Relaxed structures: P42/mnm Ti2N(110) on Fm-3m Cu(110)

4 cells of Ti2N(110) on 10 of Cu(110), with [1-10] along [001]; the film is strained by +4.3% and +2.3% in the plane and −1.5% along its normal. The learned potential PET-MAD placed the film on the substrate, for up to three pairs of terminations. DFT then relaxed up to 6 Å on each side of the interface, with the rest of the substrate held and the rest of the film rigid, and the same atoms of each slab alone.

The interface (100 Cu, 32 N and 64 Ti atoms), relaxed in r2SCAN+rVV10:
196
Lattice="0 7.1388 0 -12.6197 0 0 0 0 38.4" pbc="T T F"
Cu -11.354 1.783 6.919
Cu -8.83 1.783 6.919
Cu -6.306 1.783 6.919
Cu -3.782 1.783 6.919
Cu -1.258 1.783 6.919
Cu -11.354 5.352 6.919
Cu -8.83 5.352 6.919
Cu -6.306 5.352 6.919
Cu -3.782 5.352 6.919
Cu -1.258 5.352 6.919
Cu -12.616 3.568 8.054
Cu -10.092 3.568 8.054
Cu -7.568 3.568 8.054
Cu -5.044 3.568 8.054
Cu -2.52 3.568 8.054
Cu -12.616 7.137 8.054
Cu -10.092 7.137 8.054
Cu -7.568 7.137 8.054
Cu -5.044 7.137 8.054
Cu -2.52 7.137 8.054
Cu -11.353 1.785 9.351
Cu -8.829 1.785 9.351
Cu -6.305 1.785 9.351
Cu -3.781 1.785 9.351
Cu -1.257 1.785 9.351
Cu -11.353 5.354 9.351
Cu -8.829 5.354 9.351
Cu -6.305 5.354 9.351
Cu -3.781 5.354 9.351
Cu -1.257 5.354 9.351
Cu -12.618 0 10.586
Cu -10.094 0 10.586
Cu -7.57 0 10.586
Cu -5.046 0 10.586
Cu -2.523 0 10.586
Cu -12.618 3.569 10.586
Cu -10.094 3.569 10.586
Cu -7.57 3.569 10.586
Cu -5.046 3.569 10.586
Cu -2.523 3.569 10.586
Cu -11.358 1.785 11.825
Cu -8.834 1.785 11.825
Cu -6.31 1.785 11.825
Cu -3.786 1.785 11.825
Cu -1.262 1.785 11.825
Cu -11.358 5.354 11.825
Cu -8.834 5.354 11.825
Cu -6.31 5.354 11.825
Cu -3.786 5.354 11.825
Cu -1.262 5.354 11.825
Cu -7.557 0 13.085
Cu -5.038 0.011 13.114
Cu -2.531 0.011 13.118
Cu -0.017 0.002 13.091
Cu -10.097 3.578 13.055
Cu -7.557 3.571 13.085
Cu -5.037 3.56 13.113
Cu -2.532 3.56 13.117
Cu -0.017 3.569 13.09
Cu -10.097 7.132 13.053
Cu -11.377 1.787 14.3
Cu -8.818 1.787 14.289
Cu -11.389 5.356 14.317
Cu -8.809 5.356 14.32
Cu -6.274 5.355 14.343
Cu -6.295 1.788 14.383
Cu -3.784 1.786 14.413
Cu -1.275 1.787 14.393
Cu -3.783 5.356 14.375
Cu -1.294 5.355 14.351
Cu -10.1 3.595 15.495
Cu -10.101 7.12 15.492
Cu -7.54 3.596 15.598
Cu -0.03 3.588 15.617
Cu -7.538 7.12 15.596
Cu -0.032 7.127 15.615
Cu -5.035 0.031 15.688
Cu -2.532 0.035 15.695
Cu -5.035 3.544 15.686
Cu -2.532 3.54 15.693
Cu -11.363 1.789 16.725
Cu -8.82 1.79 16.692
Cu -11.351 5.359 16.84
Cu -6.347 1.79 16.941
Cu -8.841 5.359 16.852
Cu -6.297 5.357 16.855
Cu -3.785 5.356 16.877
Cu -1.274 5.357 16.863
Cu -3.789 1.789 17.04
Cu -1.22 1.79 16.97
Cu -10.072 0.175 17.897
Cu -10.073 3.407 17.906
Cu -7.76 0.106 18.131
Cu -7.761 3.471 18.135
Cu -12.407 0.095 18.176
Cu -12.406 3.481 18.18
Cu -5.199 0.073 18.281
Cu -2.404 0.072 18.287
Cu -5.199 3.505 18.28
Cu -2.404 3.505 18.286
Ti -10.208 5.366 19.267
Ti -6.829 5.358 19.332
Ti -0.816 5.358 19.347
Ti -3.821 5.358 19.371
Ti -10.164 1.784 19.822
Ti -6.896 1.788 19.813
Ti -3.826 1.789 19.823
Ti -0.767 1.787 19.815
N -11.751 1.786 21.108
N -8.548 1.786 21.086
N -5.39 1.788 21.181
N -2.275 1.788 21.188
Ti -11.733 3.896 21.208
Ti -8.565 3.895 21.186
N -10.148 5.353 21.246
Ti -11.733 6.817 21.214
Ti -8.566 6.818 21.192
Ti -5.398 3.895 21.275
Ti -2.27 3.894 21.282
N -6.981 5.357 21.283
N -3.833 5.358 21.324
N -0.695 5.357 21.298
Ti -5.398 6.819 21.277
Ti -2.271 6.821 21.284
Ti -10.143 1.79 22.59
Ti -7 1.79 22.603
Ti -3.836 1.79 22.617
Ti -0.676 1.79 22.608
Ti -10.145 5.354 23.254
Ti -6.991 5.354 23.276
Ti -3.836 5.354 23.301
Ti -0.681 5.354 23.284
N -10.146 1.787 24.65
N -6.991 1.787 24.65
N -3.836 1.787 24.65
N -0.681 1.787 24.65
Ti -11.723 3.247 24.649
Ti -8.568 3.247 24.649
Ti -5.413 3.247 24.649
Ti -2.259 3.247 24.649
N -11.723 5.357 24.65
N -8.568 5.357 24.65
N -5.413 5.357 24.65
N -2.258 5.357 24.65
Ti -11.723 0.328 24.651
Ti -8.569 0.328 24.651
Ti -5.414 0.328 24.651
Ti -2.259 0.328 24.651
Ti -10.146 5.356 26.043
Ti -6.991 5.356 26.043
Ti -3.836 5.356 26.043
Ti -0.681 5.356 26.043
Ti -10.146 1.787 26.694
Ti -6.991 1.787 26.694
Ti -3.836 1.787 26.694
Ti -0.681 1.787 26.694
N -11.723 1.783 28.04
N -8.568 1.783 28.04
N -5.413 1.783 28.04
N -2.258 1.783 28.04
Ti -11.723 3.892 28.065
Ti -8.569 3.892 28.065
Ti -5.414 3.892 28.065
Ti -2.259 3.892 28.065
N -10.147 5.355 28.101
N -6.992 5.355 28.101
N -3.837 5.355 28.101
N -0.682 5.355 28.101
Ti -11.723 6.815 28.064
Ti -8.568 6.815 28.064
Ti -5.413 6.815 28.064
Ti -2.258 6.815 28.064
Ti -10.146 1.784 29.432
Ti -6.991 1.784 29.432
Ti -3.836 1.784 29.432
Ti -0.681 1.784 29.432
Ti -10.146 5.35 30.172
Ti -6.991 5.35 30.172
Ti -3.836 5.35 30.172
Ti -0.681 5.35 30.172
Ti -11.722 0.355 31.343
Ti -8.567 0.355 31.343
Ti -5.412 0.355 31.343
Ti -2.257 0.355 31.343
Ti -11.723 3.21 31.344
Ti -8.568 3.21 31.344
Ti -5.413 3.21 31.344
Ti -2.258 3.21 31.344
N -11.724 5.351 31.344
N -8.569 5.351 31.344
N -5.414 5.351 31.344
N -2.259 5.351 31.344
N -10.147 1.778 31.548
N -6.992 1.778 31.548
N -3.837 1.778 31.548
N -0.682 1.778 31.548

The strained slab of P42/mnm Ti2N(110) alone (32 N and 64 Ti atoms), relaxed in r2SCAN+rVV10:
96
Lattice="0 7.1388 0 -12.6197 0 0 0 0 25.6" pbc="T T F"
Ti -10.139 5.264 6.714
Ti -6.984 5.264 6.714
Ti -3.829 5.264 6.714
Ti -0.674 5.264 6.714
Ti -10.139 1.698 7.222
Ti -6.984 1.698 7.222
Ti -3.829 1.698 7.222
Ti -0.674 1.698 7.222
N -11.716 1.697 8.469
N -8.562 1.697 8.469
N -5.407 1.697 8.469
N -2.252 1.697 8.469
Ti -11.716 3.803 8.575
Ti -8.561 3.803 8.575
Ti -5.407 3.803 8.575
Ti -2.252 3.803 8.575
N -10.139 5.267 8.62
N -6.984 5.267 8.62
N -3.829 5.267 8.62
N -0.674 5.267 8.62
Ti -11.716 6.731 8.573
Ti -8.561 6.731 8.573
Ti -5.407 6.731 8.573
Ti -2.252 6.731 8.573
Ti -10.139 1.697 9.949
Ti -6.984 1.697 9.949
Ti -3.829 1.697 9.949
Ti -0.674 1.697 9.949
Ti -10.139 5.267 10.617
Ti -6.984 5.267 10.617
Ti -3.829 5.267 10.617
Ti -0.674 5.267 10.617
Ti -11.716 0.238 11.994
Ti -8.562 0.238 11.994
Ti -5.407 0.238 11.994
Ti -2.252 0.238 11.994
N -10.139 1.697 11.993
N -6.984 1.697 11.993
N -3.829 1.697 11.993
N -0.674 1.697 11.993
Ti -11.716 3.157 11.993
Ti -8.561 3.157 11.993
Ti -5.406 3.157 11.993
Ti -2.252 3.157 11.993
N -11.716 5.267 11.993
N -8.561 5.267 11.993
N -5.406 5.267 11.993
N -2.251 5.267 11.993
Ti -10.139 5.266 13.386
Ti -6.984 5.266 13.386
Ti -3.829 5.266 13.386
Ti -0.674 5.266 13.386
Ti -10.139 1.697 14.038
Ti -6.984 1.697 14.038
Ti -3.829 1.697 14.038
Ti -0.674 1.697 14.038
N -11.716 1.694 15.383
N -8.561 1.694 15.383
N -5.406 1.694 15.383
N -2.251 1.694 15.383
Ti -11.716 3.803 15.409
Ti -8.562 3.803 15.409
Ti -5.407 3.803 15.409
Ti -2.252 3.803 15.409
N -10.14 5.265 15.444
N -6.985 5.265 15.444
N -3.83 5.265 15.444
N -0.675 5.265 15.444
Ti -11.716 6.725 15.408
Ti -8.561 6.725 15.408
Ti -5.406 6.725 15.408
Ti -2.251 6.725 15.408
Ti -10.139 1.694 16.775
Ti -6.984 1.694 16.775
Ti -3.829 1.694 16.775
Ti -0.674 1.694 16.775
Ti -10.139 5.261 17.515
Ti -6.984 5.261 17.515
Ti -3.829 5.261 17.515
Ti -0.674 5.261 17.515
Ti -11.715 0.266 18.686
Ti -8.56 0.266 18.686
Ti -5.405 0.266 18.686
Ti -2.25 0.266 18.686
Ti -11.716 3.12 18.687
Ti -8.561 3.12 18.687
Ti -5.406 3.12 18.687
Ti -2.251 3.12 18.687
N -11.717 5.261 18.687
N -8.562 5.261 18.687
N -5.407 5.261 18.687
N -2.252 5.261 18.687
N -10.14 1.689 18.891
N -6.985 1.689 18.891
N -3.83 1.689 18.891
N -0.675 1.689 18.891

The interface (100 Cu, 32 N and 64 Ti atoms), relaxed in r2SCAN+rVV10:
196
Lattice="0 7.1388 0 -12.6197 0 0 0 0 38.4" pbc="T T F"
Cu -11.354 1.783 6.537
Cu -8.83 1.783 6.537
Cu -6.306 1.783 6.537
Cu -3.782 1.783 6.537
Cu -1.258 1.783 6.537
Cu -11.354 5.352 6.537
Cu -8.83 5.352 6.537
Cu -6.306 5.352 6.537
Cu -3.782 5.352 6.537
Cu -1.258 5.352 6.537
Cu -12.616 3.568 7.672
Cu -10.092 3.568 7.672
Cu -7.568 3.568 7.672
Cu -5.044 3.568 7.672
Cu -2.52 3.568 7.672
Cu -12.616 7.137 7.672
Cu -10.092 7.137 7.672
Cu -7.568 7.137 7.672
Cu -5.044 7.137 7.672
Cu -2.52 7.137 7.672
Cu -11.353 1.785 8.969
Cu -8.829 1.785 8.969
Cu -6.305 1.785 8.969
Cu -3.781 1.785 8.969
Cu -1.257 1.785 8.969
Cu -11.353 5.354 8.969
Cu -8.829 5.354 8.969
Cu -6.305 5.354 8.969
Cu -3.781 5.354 8.969
Cu -1.257 5.354 8.969
Cu -12.618 0 10.204
Cu -10.094 0 10.204
Cu -7.57 0 10.204
Cu -5.046 0 10.204
Cu -2.523 0 10.204
Cu -12.618 3.569 10.204
Cu -10.094 3.569 10.204
Cu -7.57 3.569 10.204
Cu -5.046 3.569 10.204
Cu -2.523 3.569 10.204
Cu -11.358 1.785 11.442
Cu -8.834 1.785 11.442
Cu -6.31 1.785 11.442
Cu -3.786 1.785 11.442
Cu -1.262 1.785 11.442
Cu -11.358 5.354 11.442
Cu -8.834 5.354 11.442
Cu -6.31 5.354 11.442
Cu -3.786 5.354 11.442
Cu -1.262 5.354 11.442
Cu -10.103 0.01 12.705
Cu -2.52 0.006 12.701
Cu -0.001 0.017 12.717
Cu -10.103 3.561 12.705
Cu -7.577 3.573 12.694
Cu -5.048 3.575 12.694
Cu -2.52 3.565 12.701
Cu -0.001 3.555 12.716
Cu -7.577 7.137 12.694
Cu -5.048 7.135 12.694
Cu -6.313 1.787 13.943
Cu -11.37 5.356 13.945
Cu -1.251 5.356 13.947
Cu -11.36 1.787 14.011
Cu -8.835 1.787 13.966
Cu -3.793 1.787 13.955
Cu -1.268 1.786 14.002
Cu -8.853 5.356 13.953
Cu -6.316 5.356 13.966
Cu -3.777 5.356 13.957
Cu -10.094 0.04 15.235
Cu -7.569 0.016 15.196
Cu -5.059 0.013 15.195
Cu -2.539 0.031 15.218
Cu -10.094 3.535 15.235
Cu -2.539 3.545 15.218
Cu -7.57 3.559 15.196
Cu -5.058 3.562 15.195
Cu -0.007 0.069 15.275
Cu -0.007 3.507 15.273
Cu -11.36 5.359 16.346
Cu -8.81 5.358 16.405
Cu -3.822 5.358 16.43
Cu -1.283 5.358 16.357
Cu -8.842 1.788 16.522
Cu -6.319 1.788 16.458
Cu -3.788 1.788 16.489
Cu -6.311 5.358 16.476
Cu -11.353 1.788 16.701
Cu -1.283 1.788 16.654
Cu -7.607 3.641 17.698
Cu -5.038 3.61 17.692
Cu -2.504 3.78 17.746
Cu -2.504 6.937 17.748
Cu -7.607 7.076 17.699
Cu -5.039 7.108 17.693
Cu -10.127 3.842 17.781
Cu -10.127 6.875 17.784
Cu -0.004 3.94 17.859
Cu -0.005 6.766 17.871
Ti -9.529 1.791 19.047
Ti -3.287 1.791 19.049
Ti -6.401 1.791 19.059
Ti -0.108 1.789 19.056
N -11.136 1.793 20.335
N -1.685 1.792 20.343
Ti -11.147 3.962 20.346
Ti -7.998 3.965 20.33
Ti -4.824 3.965 20.329
Ti -1.666 3.963 20.341
Ti -7.999 6.758 20.332
Ti -4.823 6.758 20.33
Ti -1.666 6.761 20.344
N -7.98 1.792 20.369
N -4.835 1.792 20.377
N -9.565 5.362 20.402
N -6.409 5.362 20.419
N -3.253 5.362 20.41
N -0.099 5.362 20.386
Ti -11.147 6.762 20.35
Ti -9.57 1.793 21.753
Ti -6.41 1.793 21.758
Ti -3.248 1.793 21.754
Ti -0.097 1.794 21.755
Ti -9.57 5.362 22.446
Ti -6.41 5.362 22.449
Ti -3.248 5.362 22.448
Ti -0.097 5.362 22.443
Ti -11.141 0.34 23.792
Ti -7.986 0.338 23.795
Ti -4.832 0.337 23.796
Ti -1.677 0.34 23.793
N -9.562 1.793 23.793
N -6.408 1.793 23.797
N -3.256 1.793 23.794
N -0.1 1.793 23.791
Ti -11.141 3.245 23.793
Ti -7.986 3.247 23.796
Ti -4.832 3.248 23.796
Ti -1.677 3.246 23.794
N -11.143 5.362 23.804
N -7.988 5.362 23.803
N -4.83 5.362 23.803
N -1.674 5.362 23.804
Ti -9.564 5.362 25.187
Ti -6.409 5.362 25.187
Ti -3.254 5.362 25.187
Ti -0.099 5.362 25.187
Ti -9.564 1.793 25.838
Ti -6.409 1.793 25.838
Ti -3.254 1.793 25.838
Ti -0.099 1.793 25.838
N -11.141 1.789 27.202
N -7.986 1.789 27.202
N -4.831 1.789 27.202
N -1.676 1.789 27.202
Ti -11.141 3.904 27.23
Ti -7.986 3.904 27.23
Ti -4.831 3.904 27.23
Ti -1.676 3.904 27.23
N -9.564 5.36 27.223
N -6.409 5.36 27.223
N -3.254 5.36 27.223
N -0.099 5.36 27.223
Ti -11.141 6.815 27.229
Ti -7.986 6.815 27.229
Ti -4.831 6.815 27.229
Ti -1.676 6.815 27.229
Ti -9.564 1.79 28.581
Ti -6.409 1.79 28.581
Ti -3.254 1.79 28.581
Ti -0.099 1.79 28.581
Ti -9.564 5.357 29.254
Ti -6.409 5.357 29.254
Ti -3.254 5.357 29.254
Ti -0.099 5.357 29.254
Ti -11.142 0.373 30.575
Ti -7.987 0.373 30.575
Ti -4.832 0.373 30.575
Ti -1.677 0.373 30.575
Ti -11.14 3.199 30.573
Ti -7.985 3.199 30.573
Ti -4.83 3.199 30.573
Ti -1.675 3.199 30.573
N -9.565 1.783 30.665
N -6.41 1.783 30.665
N -3.255 1.783 30.665
N -0.101 1.783 30.665
N -11.141 5.356 30.703
N -7.987 5.356 30.703
N -4.832 5.356 30.703
N -1.677 5.356 30.703
Ti -9.562 5.345 31.925
Ti -6.407 5.345 31.925
Ti -3.252 5.345 31.925
Ti -0.097 5.345 31.925

The strained slab of P42/mnm Ti2N(110) alone (32 N and 64 Ti atoms), relaxed in r2SCAN+rVV10:
96
Lattice="0 7.1388 0 -12.6197 0 0 0 0 25.92" pbc="T T F"
Ti -9.564 1.796 6.584
Ti -6.41 1.796 6.584
Ti -3.255 1.796 6.584
Ti -0.1 1.796 6.584
N -11.142 1.797 7.799
N -7.987 1.797 7.799
N -4.832 1.797 7.799
N -1.677 1.797 7.799
Ti -11.142 3.961 7.841
Ti -7.987 3.961 7.841
Ti -4.832 3.961 7.841
Ti -1.677 3.961 7.841
N -9.564 5.366 7.788
N -6.41 5.366 7.788
N -3.255 5.366 7.788
N -0.1 5.366 7.788
Ti -11.142 6.771 7.841
Ti -7.987 6.771 7.841
Ti -4.832 6.771 7.841
Ti -1.677 6.771 7.841
Ti -9.564 1.797 9.216
Ti -6.41 1.797 9.216
Ti -3.255 1.797 9.216
Ti -0.1 1.797 9.216
Ti -9.564 5.366 9.884
Ti -6.41 5.366 9.884
Ti -3.255 5.366 9.884
Ti -0.1 5.366 9.884
Ti -11.142 0.34 11.244
Ti -7.987 0.34 11.244
Ti -4.832 0.34 11.244
Ti -1.677 0.34 11.244
N -9.564 1.797 11.245
N -6.41 1.797 11.245
N -3.255 1.797 11.245
N -0.1 1.797 11.245
Ti -11.142 3.254 11.244
Ti -7.987 3.254 11.244
Ti -4.832 3.254 11.244
Ti -1.677 3.254 11.244
N -11.142 5.366 11.253
N -7.987 5.366 11.253
N -4.832 5.366 11.253
N -1.677 5.366 11.253
Ti -9.565 5.366 12.636
Ti -6.41 5.366 12.636
Ti -3.255 5.366 12.636
Ti -0.1 5.366 12.636
Ti -9.565 1.798 13.287
Ti -6.41 1.798 13.287
Ti -3.255 1.798 13.287
Ti -0.1 1.798 13.287
N -11.142 1.793 14.651
N -7.987 1.793 14.651
N -4.832 1.793 14.651
N -1.677 1.793 14.651
Ti -11.142 3.908 14.679
Ti -7.987 3.908 14.679
Ti -4.832 3.908 14.679
Ti -1.677 3.908 14.679
N -9.565 5.365 14.672
N -6.41 5.365 14.672
N -3.255 5.365 14.672
N -0.1 5.365 14.672
Ti -11.142 6.82 14.678
Ti -7.987 6.82 14.678
Ti -4.832 6.82 14.678
Ti -1.677 6.82 14.678
Ti -9.565 1.794 16.03
Ti -6.41 1.794 16.03
Ti -3.255 1.794 16.03
Ti -0.1 1.794 16.03
Ti -9.565 5.362 16.703
Ti -6.41 5.362 16.703
Ti -3.255 5.362 16.703
Ti -0.1 5.362 16.703
Ti -11.142 0.377 18.024
Ti -7.987 0.377 18.024
Ti -4.832 0.377 18.024
Ti -1.677 0.377 18.024
Ti -11.141 3.203 18.022
Ti -7.986 3.203 18.022
Ti -4.831 3.203 18.022
Ti -1.676 3.203 18.022
N -9.566 1.787 18.114
N -6.411 1.787 18.114
N -3.256 1.787 18.114
N -0.101 1.787 18.114
N -11.142 5.36 18.152
N -7.987 5.36 18.152
N -4.832 5.36 18.152
N -1.677 5.36 18.152
Ti -9.563 5.35 19.374
Ti -6.408 5.35 19.374
Ti -3.253 5.35 19.374
Ti -0.098 5.35 19.374
